Relaxed crystal structures

ZnCO3 (R-3c), relaxed in HSE06:
{"group": "R-3c", "cell": {"a": 4.657, "c": 15.12}, "sites": [["Zn", "6b", 0, 0, 0], ["C", "6a", 0, 0, 0.25], ["O", "18e", 0.2746, 0, 0.25]]}

SbCN3 (R-3c), relaxed in HSE06:
{"group": "R-3c", "cell": {"a": 4.716, "c": 14.826}, "sites": [["Sb", "6b", 0, 0, 0], ["C", "6a", 0, 0, 0.25], ["N", "18e", 0.2848, 0, 0.25]]}

BeCO3 (R-3c), relaxed in HSE06:
{"group": "R-3c", "cell": {"a": 4.278, "c": 13.46}, "sites": [["Be", "6b", 0, 0, 0], ["C", "6a", 0, 0, 0.25], ["O", "18e", 0.2984, 0, 0.25]]}

CPN3 (R-3c), relaxed in HSE06:
{"group": "R-3c", "cell": {"a": 4.272, "c": 12.929}, "sites": [["P", "6b", 0, 0, 0], ["C", "6a", 0, 0, 0.25], ["N", "18e", 0.3124, 0, 0.25]]}

CaCO3 (R-3c), relaxed in HSE06:
{"group": "R-3c", "cell": {"a": 5.003, "c": 17.159}, "sites": [["Ca", "6b", 0, 0, 0], ["C", "6a", 0, 0, 0.25], ["O", "18e", 0.2559, 0, 0.25]]}

PbCO3 (R-3c), relaxed in HSE06:
{"group": "R-3c", "cell": {"a": 5.261, "c": 18.823}, "sites": [["Pb", "6b", 0, 0, 0], ["C", "6a", 0, 0, 0.25], ["O", "18e", 0.2438, 0, 0.25]]}

CaCS3 (R-3c), relaxed in HSE06:
{"group": "R-3c", "cell": {"a": 6.177, "c": 20.994}, "sites": [["Ca", "6b", 0, 0, 0], ["C", "6a", 0, 0, 0.25], ["S", "18e", 0.276, 0, 0.25]]}

TaCN3 (R-3c), relaxed in HSE06:
{"group": "R-3c", "cell": {"a": 4.715, "c": 14.946}, "sites": [["Ta", "6b", 0, 0, 0], ["C", "6a", 0, 0, 0.25], ["N", "18e", 0.2864, 0, 0.25]]}
